Relaxed structures: PbTiO3/K0.5Na0.5SbO3 on KTaO3(001)

Each layer is strained to the substrate's lattice, and an alloy is one ordered cell. In a superlattice, the layers' middles were held while the interfaces relaxed.

A superlattice of the two layers (K5Na6O72Pb13Sb11Ti13), relaxed in r2SCAN:
120
Lattice="5.643 0 0 0 5.643 0 0 0 46.6557" pbc="T T T"
O 4.252 1.458 0.048
Sb 0.009 5.633 0.038
Ti 2.881 2.753 0.078
O 4.226 4.257 0.087
K 2.832 5.619 1.928
O 0.149 0.224 1.975
O 2.649 2.738 1.95
Na 0.068 2.752 2.004
O 4.377 4.098 3.632
O 4.14 1.316 3.889
Sb 2.825 2.824 3.896
O 1.502 4.324 3.906
Sb 5.64 5.639 3.91
O 1.268 1.553 4.153
K 2.8 0.024 5.833
Na 5.597 2.874 5.83
O 3.107 2.982 5.838
O 5.47 5.368 5.845
O 1.273 1.548 7.488
Sb 0 0 7.778
O 4.14 1.319 7.787
Sb 2.821 2.821 7.778
O 1.503 4.324 7.768
O 4.37 4.095 8.067
O 0.175 0.277 9.722
O 2.533 2.658 9.722
Na 0.045 2.768 9.722
K 2.842 5.619 9.722
O 4.37 4.095 11.377
Sb 0 0 11.667
O 4.14 1.319 11.657
Sb 2.821 2.821 11.667
O 1.503 4.324 11.676
O 1.273 1.548 11.956
K 2.801 0.024 13.611
Na 5.598 2.875 13.611
O 3.11 2.985 13.611
O 5.468 5.366 13.611
O 1.276 1.547 15.264
Sb 0 0.001 15.55
O 1.495 4.321 15.535
O 4.147 1.331 15.574
Sb 2.819 2.825 15.551
O 4.363 4.104 15.838
O 0.187 0.276 17.492
O 2.514 2.682 17.495
Na 0.041 2.757 17.451
K 2.843 5.619 17.485
O 4.411 4.069 19.131
O 4.101 1.277 19.426
Sb 2.837 2.813 19.436
Sb 0.001 5.639 19.431
O 1.575 4.394 19.506
O 1.272 1.565 19.717
O 3.053 3.014 21.361
O 5.483 5.522 21.36
Na 5.587 2.702 21.508
Pb 2.809 5.524 21.538
O 1.407 1.501 23.191
Ti 2.813 2.661 23.325
O 1.436 4.324 23.281
Ti 5.632 5.487 23.327
O 4.226 1.467 23.374
O 4.233 4.309 23.458
Pb 5.631 2.556 25.224
O 0.118 0.129 25.263
O 2.715 2.9 25.261
Pb 2.799 5.365 25.282
O 4.248 1.487 27.146
O 4.229 4.305 27.129
Ti 2.826 2.655 27.218
Ti 5.633 5.487 27.216
O 1.409 1.485 27.316
O 1.422 4.311 27.292
O 5.518 0.077 29.159
Pb 0.008 2.622 29.156
O 2.953 2.909 29.16
Pb 2.802 5.443 29.168
O 1.41 1.411 30.995
O 1.411 4.233 30.995
Ti 0 0 31.107
Ti 2.821 2.821 31.107
O 4.232 1.41 31.219
O 4.233 4.232 31.219
O 0.147 0 33.051
Pb 2.841 0.001 33.051
O 2.675 2.821 33.051
Pb 5.624 2.822 33.051
O 4.232 1.41 34.882
O 4.233 4.232 34.882
Ti 0 0 34.994
Ti 2.821 2.821 34.994
O 1.41 1.411 35.106
O 1.411 4.233 35.106
O 5.496 0 36.938
Pb 0.019 2.821 36.938
O 2.968 2.822 36.938
Pb 2.802 5.642 36.938
O 1.4 1.494 38.788
O 1.412 4.315 38.781
Ti 2.844 2.686 38.882
Ti 5.632 5.513 38.864
O 4.233 1.47 38.959
O 4.229 4.296 38.965
O 0.101 0.114 40.831
Pb 0.058 2.567 40.83
O 2.702 2.939 40.828
Pb 2.825 5.37 40.829
O 4.237 1.485 42.698
O 4.213 4.32 42.694
Ti 0.002 5.504 42.742
O 1.391 1.503 42.841
Ti 2.854 2.66 42.794
O 1.405 4.325 42.835
O 5.511 0.08 44.719
Pb 0.127 2.682 44.731
O 2.878 2.931 44.727
Pb 2.844 5.393 44.714
O 1.396 1.447 46.505
O 1.399 4.259 46.574
